Relaxed point defects in KNa3Ga4Se6 (C2/m)

Each is one defect in a periodic cell, named by the atoms that it adds and removes. Nearby atoms may have rearranged, and its site needn't be the most stable one. Unless it was free, the lattice is the bulk crystal's, which may come from another functional.

Ga in place of one Se atom (Ga17K4Na12Se23, charge +3), loosely relaxed in r2SCAN+rVV10:
56
Lattice="-5.7679 -5.9883 8.3342 -5.7679 5.9883 8.3342 -8.062 -5.9883 -8.329" pbc="T T T"
Na -9.195 -4.207 -4.285
Se -11.635 -8.128 -2.382
Se -7.94 -5.898 -2.131
Se -11.489 -3.835 -2.113
Ga -3.351 -1.93 -1.252
Ga -6.417 -4.249 -1.153
Ga -10.874 -1.718 -1.11
Ga -8.874 -3.389 -0.88
K -10.604 -6.351 0.027
Ga -13.831 -7.995 1.206
Ga -13.853 -3.981 1.247
Ga -3.434 -1.973 1.168
Ga -6.698 -3.968 1.258
Ga -10.492 -1.801 1.298
Se -9.175 -3.903 1.644
Se -5.692 -2.043 2.198
Se -9.313 0.047 2.22
Se -2.479 0.017 2.212
Se -12.561 -9.789 2.319
Se -12.882 -5.977 2.299
Se -12.662 -2.072 2.284
Na -11.358 -7.778 4.043
Na -15.12 -5.86 4.043
Na -4.676 -4.018 4.069
Na -8.064 -1.818 4.129
Na -11.523 0.039 4.147
Na -4.596 0.041 4.148
Na -7.894 1.923 4.137
Na -7.97 -6.044 4.177
Na -11.575 -4.078 4.153
Na -15.039 -1.901 4.154
Se -10.304 2.187 5.914
Se -10.183 -5.956 6.039
Se -17.225 -5.847 5.979
Se -7.035 -3.795 5.975
Se -10.485 -2.097 5.991
Se -13.951 -3.876 6.054
Se -6.722 0.014 6.07
Se -6.878 3.894 6.085
Ga -16.158 -3.892 7.112
Ga -9.214 -3.924 7.076
Ga -12.652 -2.09 7.104
Ga -5.752 -2.012 7.079
Ga -5.801 1.983 7.162
K -12.63 -5.932 8.289
K -5.85 -5.812 8.336
K -9.108 -0.085 8.322
Ga -9.215 -3.953 9.514
Ga -12.669 -2.027 9.525
Ga -16.15 -3.938 9.555
Se -11.622 -0.023 10.544
Se -11.413 -3.837 10.574
Se -7.948 -2.159 10.632
Se -14.843 -2.147 10.609
Se -8.029 2.16 10.551
Na -10.333 -1.923 12.464

Ga in place of one Se atom (Ga17K4Na12Se23, charge -1), relaxed in r2SCAN+rVV10:
56
Lattice="-5.7679 -5.9883 8.3342 -5.7679 5.9883 8.3342 -8.062 -5.9883 -8.329" pbc="T T T"
Na -9.291 -4.295 -4.155
Ga -8.005 -1.902 -2.633
Se -11.607 -3.844 -2.284
Se -11.616 -8.071 -2.221
Se -7.897 -6.01 -2.239
Ga -6.955 -3.795 -1.364
Ga -10.179 -1.978 -1.386
Ga -3.434 -2.065 -1.225
K -10.336 -5.904 -0.016
K -13.827 -0.013 0.054
K -6.928 -0.049 0.092
Ga -6.916 -4.01 1.106
Ga -10.408 -2.016 1.096
Ga -13.84 -3.944 1.183
Ga -3.503 -2.024 1.204
Ga -13.842 -7.995 1.264
Se -9.135 -8.105 2.217
Se -12.836 -5.954 2.173
Se -9.128 -3.832 2.247
Se -2.473 -0.029 2.233
Se -12.603 -9.817 2.347
Se -5.686 -2.154 2.281
Se -12.611 -2.141 2.29
Se -9.403 0.002 2.252
Na -11.313 -7.911 4.128
Na -15.092 -5.838 4.106
Na -11.547 -4.155 4.15
Na -8.097 -5.943 4.153
Na -4.632 -4.073 4.19
Na -14.963 -1.948 4.2
Na -8.084 -1.901 4.157
Na -11.519 -0.012 4.198
Na -4.63 -0.017 4.184
Na -8.09 1.903 4.174
Se -10.252 -6.014 6.147
Se -17.28 -5.923 6.117
Se -7.013 -3.864 6.107
Se -10.476 -2.189 6.051
Se -6.788 -0.005 6.126
Se -10.324 2.01 6.125
Se -6.993 3.9 6.05
Se -13.946 -3.912 6.172
Ga -16.219 -3.992 7.14
Ga -9.229 -3.993 7.143
Ga -12.679 -2.024 7.133
Ga -5.752 2.041 7.087
Ga -5.777 -2.005 7.154
K -9.238 -0.097 8.379
Ga -16.173 -3.995 9.571
Ga -9.238 -3.99 9.583
Ga -12.658 -2.008 9.563
Se -11.454 -3.877 10.629
Se -11.678 -0.024 10.603
Se -8.008 2.131 10.571
Se -7.972 -2.19 10.699
Na -10.386 -1.874 12.527

Ga in place of one Se atom (Ga17K4Na12Se23, charge -3), relaxed in r2SCAN+rVV10:
56
Lattice="-5.7679 -5.9883 8.3342 -5.7679 5.9883 8.3342 -8.062 -5.9883 -8.329" pbc="T T T"
Na -9.191 -3.958 -4.209
Ga -8.304 -5.99 -2.473
Se -11.55 -8.1 -2.225
Se -11.553 -3.872 -2.215
Se -8.125 -1.989 -2.24
Ga -7.158 -4.244 -1.354
Ga -3.46 -2.05 -1.236
Ga -10.302 -1.982 -1.222
K -10.34 -5.974 0.117
K -6.83 -0.001 0.056
Ga -6.877 -3.918 1.099
Ga -13.829 -7.984 1.205
Ga -13.832 -4.008 1.194
Ga -10.355 -2.037 1.215
Ga -3.48 -1.966 1.207
Se -12.603 -2.152 2.214
Se -2.37 0.005 2.189
Se -12.595 -9.822 2.258
Se -9.112 -8.162 2.305
Se -12.839 -5.993 2.278
Se -9.112 -3.807 2.342
Se -9.4 -0.001 2.254
Se -5.629 -2.058 2.37
Na -8.057 -5.99 4.142
Na -14.942 -2.031 4.128
Na -11.515 -7.914 4.218
Na -14.997 -5.989 4.221
Na -11.533 -4.064 4.2
Na -4.627 -4.096 4.159
Na -8.102 -1.882 4.244
Na -11.6 0.001 4.239
Na -4.464 -0.01 4.22
Na -8.119 1.894 4.248
Se -10.491 -2.138 6.046
Se -17.203 -5.984 6.129
Se -10.177 -5.99 6.078
Se -13.89 -4.009 6.118
Se -6.962 -3.868 6.112
Se -6.736 -0.001 6.106
Se -10.486 2.14 6.099
Se -6.944 3.875 6.096
Ga -12.907 -1.74 6.978
Ga -16.076 -3.997 7.113
Ga -9.258 -3.926 7.091
Ga -5.711 -2.023 7.109
Ga -5.716 2.025 7.101
K -19.574 -5.976 8.348
K -9.354 -0.011 8.268
Ga -12.619 -2.091 9.435
Ga -9.276 -4.026 9.541
Ga -16.131 -3.958 9.55
Se -8.018 -2.095 10.522
Se -8.008 2.093 10.541
Se -11.698 0 10.576
Se -11.398 -3.933 10.759
Na -10.381 -1.883 12.502

Ga in place of one Se atom (Ga17K4Na12Se23, charge +2, atomic moments summing to 0.6 μB), relaxed in r2SCAN+rVV10:
56
Lattice="-5.7679 -5.9883 8.3342 -5.7679 5.9883 8.3342 -8.062 -5.9883 -8.329" pbc="T T T"
Na -9.221 -4.211 -4.23
Se -11.643 -8.104 -2.346
Se -7.903 -5.963 -2.181
Se -11.556 -3.83 -2.177
Ga -3.366 -1.972 -1.253
Ga -6.487 -4.21 -1.221
Ga -10.811 -1.748 -1.169
Ga -8.639 -2.955 -0.911
K -10.534 -6.222 -0.029
Ga -13.842 -8.002 1.211
Ga -6.575 -4.053 1.201
Ga -13.858 -3.981 1.24
Ga -3.433 -1.987 1.172
Ga -10.634 -1.75 1.249
Se -9.094 -3.771 1.479
Se -9.085 -8.105 2.237
Se -5.673 -2.074 2.2
Se -9.364 0.047 2.215
Se -2.455 0.004 2.207
Se -12.585 -9.802 2.323
Se -12.868 -5.991 2.277
Se -12.694 -2.143 2.412
Na -11.359 -7.816 4.052
Na -15.108 -5.862 4.055
Na -4.666 -4.014 4.096
Na -8.064 -1.854 4.089
Na -7.929 1.923 4.121
Na -8.007 -6.049 4.2
Na -11.594 -4.132 4.2
Na -15.056 -1.923 4.191
Na -11.521 0.018 4.164
Na -4.593 0.038 4.158
Se -10.288 2.166 5.896
Se -17.233 -5.835 5.957
Se -7.025 -3.821 5.998
Se -10.457 -2.135 5.993
Se -10.207 -5.976 6.069
Se -13.954 -3.889 6.096
Se -6.758 0.01 6.088
Se -6.904 3.893 6.081
Ga -16.183 -3.909 7.117
Ga -9.206 -3.946 7.093
Ga -12.642 -2.058 7.09
Ga -5.774 -2.008 7.091
Ga -5.778 1.995 7.141
K -12.634 -5.917 8.338
K -5.784 -5.895 8.346
K -9.196 -0.067 8.327
Ga -9.211 -3.968 9.531
Ga -12.647 -2.03 9.521
Ga -16.167 -3.927 9.56
Se -11.419 -3.864 10.587
Se -7.961 -2.158 10.641
Se -8.037 2.135 10.552
Se -11.64 -0.073 10.657
Na -10.347 -1.944 12.492

Ga in place of one Se atom (Ga17K4Na12Se23, charge -2, atomic moments summing to 0.4 μB), relaxed in r2SCAN+rVV10:
56
Lattice="-5.7679 -5.9883 8.3342 -5.7679 5.9883 8.3342 -8.062 -5.9883 -8.329" pbc="T T T"
Na -9.248 -4.143 -4.111
Ga -7.995 -1.898 -2.586
Se -11.627 -3.841 -2.256
Se -11.605 -8.064 -2.219
Se -7.881 -6.016 -2.218
Ga -6.981 -3.733 -1.354
Ga -10.101 -1.958 -1.369
Ga -3.444 -2.059 -1.219
K -10.318 -5.88 -0.019
K -13.816 -0.05 0.045
K -6.949 -0.056 0.047
Ga -6.906 -4.027 1.109
Ga -10.441 -2.02 1.099
Ga -13.842 -8.01 1.244
Ga -13.867 -3.945 1.192
Ga -3.502 -2.01 1.221
Se -9.139 -8.106 2.216
Se -12.841 -5.965 2.154
Se -2.452 -0.014 2.246
Se -12.592 -9.851 2.275
Se -9.131 -3.832 2.27
Se -12.65 -2.153 2.333
Se -5.683 -2.141 2.295
Se -9.408 0.006 2.26
Na -11.384 -7.957 4.137
Na -8.102 -5.952 4.146
Na -15.065 -5.909 4.124
Na -11.555 -4.167 4.151
Na -4.626 -4.074 4.194
Na -14.965 -1.913 4.215
Na -8.086 -1.9 4.157
Na -11.529 0.001 4.2
Na -4.608 0.005 4.213
Na -8.096 1.9 4.174
Se -10.246 -6.023 6.119
Se -17.266 -5.918 6.118
Se -13.927 -3.891 6.131
Se -7.002 -3.875 6.104
Se -10.468 -2.196 6.057
Se -6.814 -0.018 6.13
Se -10.327 2.022 6.127
Se -7.002 3.895 6.053
Ga -16.18 -3.994 7.113
Ga -9.23 -4.022 7.124
Ga -12.688 -2.019 7.129
Ga -5.772 -2.007 7.142
Ga -5.759 2.032 7.088
K -9.282 -0.063 8.367
Ga -16.152 -3.999 9.541
Ga -9.244 -4.008 9.557
Ga -12.649 -2.023 9.568
Se -11.451 -3.901 10.628
Se -8.01 -2.165 10.598
Se -11.666 -0.058 10.646
Se -8.028 2.123 10.593
Na -10.362 -1.894 12.533

Se in place of one K atom (Ga16K3Na12Se25, charge +1), loosely relaxed in r2SCAN+rVV10:
56
Lattice="-5.7679 -5.9883 8.3342 -5.7679 5.9883 8.3342 -8.062 -5.9883 -8.329" pbc="T T T"
Na -9.173 -4.104 -4.182
Se -11.56 -8.136 -2.316
Se -11.554 -3.864 -2.281
Se -8.115 -2.156 -2.278
Se -7.884 -6 -2.217
Ga -6.893 -3.989 -1.205
Ga -10.332 -1.981 -1.222
Ga -3.613 -1.962 -1.142
K -10.315 -6.006 0.006
K -6.934 -0.012 0.047
Ga -6.906 -3.986 1.227
Ga -10.412 -2.009 1.195
Ga -13.816 -8.04 1.265
Ga -13.835 -3.961 1.279
Ga -3.476 -1.972 1.292
Se -12.633 -9.921 2.205
Se -12.803 -5.998 2.212
Se -12.642 -2.07 2.185
Se -9.41 -0.008 2.226
Se -9.124 -8.158 2.255
Se -9.133 -3.838 2.27
Se -5.697 -2.156 2.329
Se -2.487 -0.012 2.355
Na -8.229 -5.994 4.034
Na -11.549 -7.959 4.113
Na -11.556 -4.051 4.108
Na -4.533 -4.147 4.132
Na -14.925 -1.919 4.15
Na -8.105 -1.818 4.094
Na -11.587 -0.015 4.124
Na -8.107 1.804 4.103
Na -14.927 -5.997 4.159
Na -4.591 -0.007 4.191
Se -17.064 -5.994 6.041
Se -10.406 -2.153 6.044
Se -10.312 -5.998 6.061
Se -13.874 -3.861 6.084
Se -6.749 -0.013 6.124
Se -10.409 2.126 6.069
Se -6.971 -4.089 6.223
Se -6.971 4.082 6.23
Ga -16.106 -4.012 7.105
Ga -12.648 -2.017 7.129
Ga -9.377 -4.04 7.181
Ga -5.581 -1.962 7.184
Ga -5.58 1.931 7.201
Se -6.558 -5.996 7.615
K -9.253 -0.009 8.34
Ga -16.183 -4.001 9.525
Ga -9.245 -4.041 9.614
Ga -12.66 -2.027 9.562
Se -7.99 -2.142 10.54
Se -11.7 -0.009 10.603
Se -7.997 2.12 10.574
Se -11.452 -3.844 10.683
Na -10.271 -1.855 12.469

Se in place of one K atom (Ga16K3Na12Se25, charge +3), loosely relaxed in r2SCAN+rVV10:
56
Lattice="-5.7679 -5.9883 8.3342 -5.7679 5.9883 8.3342 -8.062 -5.9883 -8.329" pbc="T T T"
Na -9.215 -4.137 -4.171
Se -11.591 -8.101 -2.321
Se -7.792 -5.995 -2.265
Se -11.605 -3.869 -2.286
Se -8.084 -2.17 -2.341
Ga -10.317 -1.998 -1.356
Ga -6.858 -3.972 -1.232
Ga -3.439 -1.974 -1.098
K -10.318 -5.989 -0.07
Se -13.784 -11.884 0.016
K -6.913 -0.006 -0.005
Ga -10.384 -1.967 1.087
Ga -13.913 -7.931 1.19
Ga -13.9 -4.029 1.208
Ga -6.982 -3.98 1.217
Ga -3.51 -2.013 1.357
Se -12.791 -10.124 1.775
Se -12.773 -1.87 1.824
Se -9.404 0.002 2.146
Se -9.262 -8.168 2.207
Se -12.757 -5.991 2.228
Se -9.251 -3.821 2.213
Se -5.752 -2.174 2.316
Se -2.568 -0.011 2.371
Na -14.875 -5.995 4.143
Na -14.942 -1.861 4.147
Na -8.123 -1.872 4.112
Na -11.492 -0.015 4.112
Na -8.118 1.896 4.139
Na -11.47 -7.852 4.219
Na -8.094 -6.001 4.233
Na -11.465 -4.11 4.212
Na -4.634 -4.138 4.172
Na -4.726 0.006 4.183
Se -17.031 -5.987 5.957
Se -13.838 -3.827 6.006
Se -10.337 -2.167 6.121
Se -6.843 -0.004 6.1
Se -10.354 2.17 6.111
Se -10.184 -5.989 6.188
Se -6.804 -4.12 6.538
Se -6.831 4.112 6.506
Ga -16.083 -3.982 6.95
Ga -12.614 -2.019 7.108
Ga -5.68 -1.942 7.11
Ga -5.711 1.971 7.116
Ga -9.216 -4.023 7.252
K -9.28 0.007 8.398
Ga -16.136 -4.034 9.399
Ga -12.746 -2.021 9.558
Ga -9.283 -3.998 9.69
Se -7.994 -2.126 10.623
Se -11.805 -0.004 10.594
Se -7.995 2.115 10.64
Se -11.52 -3.824 10.663
Na -10.407 -1.867 12.518

Se in place of one K atom (Ga16K3Na12Se25, charge -1), loosely relaxed in r2SCAN+rVV10:
56
Lattice="-5.7679 -5.9883 8.3342 -5.7679 5.9883 8.3342 -8.062 -5.9883 -8.329" pbc="T T T"
Na -9.169 -4.02 -4.174
Se -11.609 -8.114 -2.263
Se -11.568 -3.848 -2.275
Se -7.937 -6.015 -2.218
Se -8.164 -2.115 -2.224
Ga -3.642 -2.067 -1.278
Ga -6.939 -4.001 -1.215
Ga -10.417 -1.951 -1.203
K -10.36 -6.023 0.013
K -6.88 0.02 0.033
Ga -2.974 -1.833 1.036
Ga -13.835 -8.024 1.194
Ga -13.78 -3.893 1.238
Ga -6.854 -3.924 1.218
Ga -10.427 -2.012 1.224
Se -12.645 -9.887 2.237
Se -12.82 -6.008 2.197
Se -9.117 -3.858 2.195
Se -5.584 -2.12 2.17
Se -9.388 -0.004 2.218
Se -9.138 -8.148 2.317
Se -12.517 -2.213 2.436
Se -2.526 0.085 2.503
Na -7.989 -1.916 4.047
Na -11.603 -7.888 4.098
Na -8.079 -5.917 4.127
Na -4.594 -4.051 4.114
Na -11.581 -0.037 4.133
Na -8.107 1.77 4.118
Na -14.96 -5.952 4.15
Na -11.48 -4.136 4.212
Na -14.978 -1.889 4.194
Na -4.739 -0.079 4.183
Se -10.538 2.084 5.929
Se -10.243 -5.985 6.045
Se -7.015 -3.813 5.978
Se -17.137 -5.96 6.055
Se -13.919 -3.863 6.11
Se -10.422 -2.149 6.143
Se -6.799 0.022 6.135
Se -6.964 3.911 6.138
Ga -16.163 -3.99 7.127
Ga -9.141 -4.039 7.148
Ga -5.777 -2.058 7.101
Ga -12.653 -2.023 7.134
Ga -5.673 1.975 7.141
Se -6.632 5.143 8.143
K -9.277 0.105 8.326
Ga -16.2 -3.985 9.556
Ga -9.191 -4.008 9.592
Ga -12.701 -2.007 9.565
Se -8.008 -2.071 10.539
Se -11.441 -3.818 10.636
Se -11.687 0 10.576
Se -7.933 2.178 10.559
Na -10.298 -1.851 12.48

Se in place of one K atom (Ga16K3Na12Se25, charge -3), loosely relaxed in r2SCAN+rVV10:
56
Lattice="-5.7679 -5.9883 8.3342 -5.7679 5.9883 8.3342 -8.062 -5.9883 -8.329" pbc="T T T"
Na -9.169 -4.185 -4.179
Se -11.575 -8.118 -2.366
Se -11.604 -3.84 -2.264
Se -7.916 -5.981 -2.234
Se -8.152 -2.133 -2.227
Ga -6.887 -3.982 -1.213
Ga -10.417 -1.963 -1.233
Ga -3.31 -1.928 -1.147
K -10.474 -5.999 -0.041
Ga -13.851 -9.122 0.908
Ga -6.973 -3.998 1.204
Ga -10.459 -1.948 1.196
Ga -13.721 -3.924 1.319
Ga -3.406 -2.014 1.298
Se -9.301 0.041 2.132
Se -9.199 -8.02 2.182
Se -12.765 -5.882 2.236
Se -9.21 -3.844 2.188
Se -5.711 -2.179 2.192
Se -12.578 -2.01 2.359
Se -12.336 -9.669 2.697
Se -2.843 -0.131 2.717
Na -14.916 -6.12 4.025
Na -8.25 -1.726 4.022
Na -11.567 -4.071 4.129
Na -4.639 -4.104 4.15
Na -8.075 2.016 4.061
Na -11.475 -7.603 4.247
Na -7.994 -5.942 4.218
Na -14.938 -1.957 4.152
Na -11.476 0.007 4.198
Na -5.088 0.131 4.18
Se -7.125 -3.554 5.663
Se -17.096 -5.998 5.954
Se -6.983 3.839 5.988
Se -10.163 -5.983 6.085
Se -10.516 -2.133 6.091
Se -13.958 -3.87 6.155
Se -10.394 2.17 6.19
Se -6.805 0.059 6.333
Ga -16.249 -3.999 7.111
Ga -9.118 -3.963 7.057
Ga -5.72 -2.06 7.065
Ga -12.71 -2.003 7.174
Ga -5.739 2.132 7.216
K -12.56 -5.954 8.323
K -9.252 -0.156 8.435
Se -6.226 -5.384 8.556
Ga -8.368 -4.47 9.299
Ga -16.209 -3.944 9.573
Ga -12.712 -2.062 9.596
Se -7.824 -2.36 10.469
Se -11.521 -3.847 10.562
Se -11.709 0.003 10.576
Se -7.982 2.063 10.58
Na -10.284 -2.003 12.338

Se in place of one K atom (Ga16K3Na12Se25, charge +2, atomic moments summing to 0.7 μB), loosely relaxed in r2SCAN+rVV10:
56
Lattice="-5.7679 -5.9883 8.3342 -5.7679 5.9883 8.3342 -8.062 -5.9883 -8.329" pbc="T T T"
Na -9.226 -4.141 -4.169
Se -11.588 -8.109 -2.315
Se -7.796 -5.995 -2.268
Se -11.602 -3.867 -2.281
Se -8.084 -2.176 -2.35
Ga -10.323 -1.981 -1.344
Ga -6.86 -3.971 -1.227
Ga -3.435 -1.97 -1.099
K -10.31 -5.986 -0.072
Se -13.775 -11.843 0.019
K -6.915 -0.011 -0.004
Ga -10.387 -1.957 1.086
Ga -13.917 -7.935 1.187
Ga -13.894 -4.011 1.203
Ga -6.979 -3.978 1.213
Ga -3.505 -2.001 1.339
Se -12.795 -10.126 1.798
Se -12.764 -1.871 1.864
Se -9.26 -8.166 2.206
Se -12.75 -5.993 2.219
Se -9.244 -3.818 2.22
Se -9.396 0.004 2.171
Se -5.751 -2.177 2.322
Se -2.603 -0.015 2.425
Na -14.86 -5.998 4.115
Na -14.95 -1.865 4.148
Na -8.111 -1.874 4.121
Na -11.489 -0.02 4.12
Na -11.472 -7.854 4.214
Na -8.097 -6.005 4.223
Na -11.472 -4.091 4.194
Na -4.626 -4.14 4.17
Na -4.746 0.003 4.208
Na -8.109 1.916 4.156
Se -16.999 -5.99 5.899
Se -13.837 -3.829 6.001
Se -10.337 -2.169 6.118
Se -6.849 -0.005 6.11
Se -10.361 2.165 6.106
Se -10.193 -5.987 6.165
Se -6.797 -4.126 6.528
Se -6.841 4.104 6.453
Ga -16.088 -4.004 6.966
Ga -12.617 -2.022 7.111
Ga -5.678 -1.948 7.117
Ga -5.714 1.987 7.122
Ga -9.218 -4.034 7.259
K -9.288 0.009 8.399
Ga -16.138 -4.044 9.395
Ga -12.742 -2.026 9.552
Ga -9.278 -4.018 9.683
Se -8.001 -2.129 10.617
Se -11.802 -0.007 10.594
Se -7.994 2.118 10.635
Se -11.52 -3.826 10.671
Na -10.403 -1.87 12.519

Se in place of one K atom (Ga16K3Na12Se25, charge -2, atomic moments summing to 0.6 μB), relaxed in r2SCAN+rVV10:
56
Lattice="-5.7679 -5.9883 8.3342 -5.7679 5.9883 8.3342 -8.062 -5.9883 -8.329" pbc="T T T"
Na -9.215 -4.018 -4.157
Se -11.641 -8.111 -2.264
Se -11.654 -3.788 -2.284
Se -7.914 -5.97 -2.225
Se -4.741 -3.81 -2.161
Se -8.186 -2.1 -2.228
Ga -3.372 -1.958 -1.281
Ga -10.457 -1.938 -1.243
Ga -6.971 -3.944 -1.135
K -10.422 -5.971 -0.058
K -6.89 -0.029 0.044
Ga -2.265 -1.651 0.857
Ga -13.846 -8.11 1.196
Ga -10.474 -2.035 1.199
Ga -13.775 -4.117 1.253
Ga -6.983 -3.888 1.29
Se -9.213 -8.162 2.204
Se -12.776 -6.119 2.246
Se -9.266 -3.902 2.24
Se -5.729 -2.129 2.216
Se -9.438 -0.035 2.19
Se -12.642 -9.919 2.316
Se -12.574 -2.255 2.426
Se -2.571 0.11 2.49
Na -14.923 -5.951 4.131
Na -8.113 -5.955 4.15
Na -4.619 -4.007 4.052
Na -7.972 -1.963 4.106
Na -8.17 1.644 4.05
Na -11.543 -7.953 4.196
Na -15.033 -1.853 4.248
Na -4.833 -0.086 4.155
Na -11.54 -0.016 4.197
Na -11.503 -4.157 4.268
Se -7.168 3.652 5.609
Se -17.099 -5.95 5.935
Se -10.259 -5.968 6.107
Se -6.991 -3.923 6.061
Se -13.935 -3.847 6.124
Se -10.439 -2.118 6.128
Se -6.809 -0.001 6.182
Ga -16.218 -3.999 7.091
Ga -9.159 -3.997 7.136
Ga -12.674 -1.995 7.138
Ga -5.837 -2.02 7.094
Ga -5.734 2.451 7.213
Se -5.823 4.963 8.341
K -9.256 0.11 8.372
Ga -16.26 -4.026 9.517
Ga -9.207 -3.974 9.572
Ga -12.736 -2.005 9.56
Se -7.917 2.257 10.549
Se -11.461 -3.832 10.57
Se -8.018 -2.057 10.565
Se -11.753 0.011 10.564
Na -10.427 -1.845 12.467

Se in place of one Na atom (Ga16K4Na11Se25, charge +1), loosely relaxed in r2SCAN+rVV10:
56
Lattice="-5.7679 -5.9883 8.3342 -5.7679 5.9883 8.3342 -8.062 -5.9883 -8.329" pbc="T T T"
Se -9.227 -3.952 -4.181
Se -8.389 -2.412 -2.519
Se -11.595 -8.13 -2.272
Se -7.935 -6.073 -2.177
Se -11.81 -3.842 -2.091
Ga -6.886 -4.099 -1.226
Ga -10.553 -2.011 -1.179
Ga -3.513 -2.008 -1.214
K -10.406 -5.997 0.008
K -6.949 0.015 0.023
Ga -13.638 -8.002 1.171
Ga -6.967 -3.942 1.212
Ga -3.536 -2.107 1.21
Ga -10.363 -1.995 1.242
Ga -13.942 -3.975 1.278
Se -12.388 -9.823 2.109
Se -2.454 -0.08 2.146
Se -9.053 -8.106 2.225
Se -12.613 -2.133 2.236
Se -9.357 0.002 2.24
Se -12.831 -5.963 2.258
Se -9.163 -3.872 2.261
Se -5.737 -2.112 2.253
Na -11.443 -7.874 4.088
Na -11.495 -4.067 4.14
Na -11.632 0.054 4.093
Na -8.065 -5.982 4.152
Na -14.981 -5.919 4.156
Na -4.669 -4.069 4.173
Na -14.98 -1.886 4.154
Na -8.069 -1.897 4.161
Na -4.512 0.054 4.236
Na -8.078 1.883 4.156
Se -13.836 -3.905 5.983
Se -10.423 -2.109 6.043
Se -10.499 2.131 6.028
Se -17.139 -5.971 6.056
Se -10.261 -5.958 6.146
Se -6.984 -3.871 6.082
Se -6.787 0.002 6.078
Se -7.098 3.869 6.077
Ga -16.045 -3.977 7.038
Ga -9.194 -3.93 7.098
Ga -12.614 -2.098 7.112
Ga -5.77 -1.99 7.08
Ga -5.936 2.039 7.205
K -19.562 -5.989 8.315
K -9.191 0.013 8.292
Ga -15.986 -3.956 9.441
Ga -9.278 -4.095 9.535
Ga -12.63 -2.012 9.538
Se -11.647 0.029 10.5
Se -11.415 -3.854 10.646
Se -8.08 2.085 10.687
Se -7.754 -2.414 10.818
Na -10.462 -1.894 12.58

Se in place of one Na atom (Ga16K4Na11Se25, charge -1), loosely relaxed in r2SCAN+rVV10:
56
Lattice="-5.7679 -5.9883 8.3342 -5.7679 5.9883 8.3342 -8.062 -5.9883 -8.329" pbc="T T T"
Na -9.387 -3.653 -4.242
Se -11.511 -8.181 -2.376
Se -7.894 -5.976 -2.252
Se -4.727 -3.772 -2.31
Se -11.578 -3.904 -2.177
Se -8.089 -2.159 -2.152
Ga -6.904 -3.997 -1.162
Ga -3.506 -1.944 -1.226
Ga -10.287 -2.081 -1.123
K -10.287 -6.051 0.007
K -6.883 -0.039 0.016
K -0.077 0.01 0.053
Ga -13.654 -7.954 1.102
Ga -13.833 -3.98 1.238
Ga -3.435 -1.94 1.201
Ga -6.893 -4.024 1.264
Ga -10.338 -2.064 1.285
Se -12.768 -5.967 2.169
Se -12.587 -9.827 2.267
Se -9.099 -3.892 2.349
Se -5.627 -2.186 2.309
Se -12.581 -2.117 2.265
Se -9.352 -0.001 2.254
Se -2.451 0.079 2.265
Se -9.104 -8.125 2.35
Se -16.339 -6.809 4.004
Na -11.536 0.026 4.148
Na -11.677 -7.792 4.179
Na -8.039 -5.995 4.188
Na -11.582 -4.095 4.163
Na -14.926 -1.901 4.156
Na -8.014 -1.894 4.167
Na -4.58 -0.016 4.182
Na -8.087 1.863 4.217
Se -10.23 -5.945 6.029
Se -6.953 -3.869 6.042
Se -13.853 -3.876 6.078
Se -10.445 -2.087 6.059
Se -6.735 -0.013 6.099
Se -7.03 3.845 6.117
Se -17.103 -5.992 6.424
Ga -9.196 -3.952 7.047
Ga -5.639 -2.036 7.023
Ga -12.686 -2.007 7.107
Ga -16.014 -3.931 7.169
Ga -5.742 1.997 7.157
K -9.328 0.215 8.25
Ga -9.256 -4.006 9.467
Ga -12.698 -2.009 9.539
Ga -16.11 -3.942 9.597
Se -7.953 -1.993 10.065
Se -7.975 2.238 10.535
Se -11.444 -3.888 10.553
Se -11.692 -0.046 10.594
Na -10.096 1.631 12.429
Na -10.668 -2.062 12.597

Se in place of one Na atom (Ga16K4Na11Se25, charge -3), loosely relaxed in r2SCAN+rVV10:
56
Lattice="-5.7679 -5.9883 8.3342 -5.7679 5.9883 8.3342 -8.062 -5.9883 -8.329" pbc="T T T"
Se -8.545 -3.793 -3.701
Se -11.547 -8.164 -2.344
Se -4.845 -3.837 -2.31
Se -11.56 -3.773 -2.111
Se -7.903 -6.447 -1.913
Ga -7.373 -3.858 -1.622
Se -8.085 -1.417 -1.436
Ga -3.54 -2.068 -1.269
Ga -10.401 -1.848 -1.073
K -10.428 -6.049 0.032
Ga -7.074 -3.983 0.869
Ga -13.819 -7.987 1.084
Ga -3.515 -2.033 1.162
Ga -13.95 -3.992 1.257
Ga -10.519 -1.948 1.322
Se -12.465 -9.834 1.856
Se -5.77 -2.192 2.118
Se -12.902 -6.015 2.242
Se -9.208 -3.83 2.229
Se -2.427 -0.086 2.173
Se -12.727 -2.158 2.364
Se -9.515 0.031 2.386
Na -8.077 -6.001 4.061
Na -11.478 -4.125 4.093
Na -4.672 -4.093 4.067
Na -8.033 -1.914 4.106
Na -12.078 0.301 4.103
Na -11.953 -8.053 4.235
Na -14.955 -1.792 4.237
Na -8.235 1.877 4.247
Na -14.908 -6.67 4.319
Na -4.31 0.105 4.31
Se -13.783 -4.04 5.872
Se -10.227 -6.027 6.024
Se -10.377 -2.214 6.049
Se -6.673 0.03 6
Se -7.052 3.83 6.031
Se -17.208 -5.924 6.058
Se -6.978 -3.9 6.073
Ga -15.929 -4.03 6.959
Ga -5.711 -2.003 7.016
Ga -9.231 -4.053 7.115
Ga -5.735 2.064 7.145
Ga -12.56 -2.342 7.177
K -9.28 0.123 8.161
K -5.774 5.875 8.286
K -12.426 -5.543 8.698
Ga -15.988 -3.993 9.377
Ga -9.197 -4.047 9.571
Ga -12.55 -2.169 9.606
Se -8.039 -2.032 10.257
Se -11.729 0.008 10.391
Se -14.82 -2.186 10.545
Se -8.084 2.116 10.621
Se -11.244 -3.793 10.954
Na -10.143 -1.815 12.515
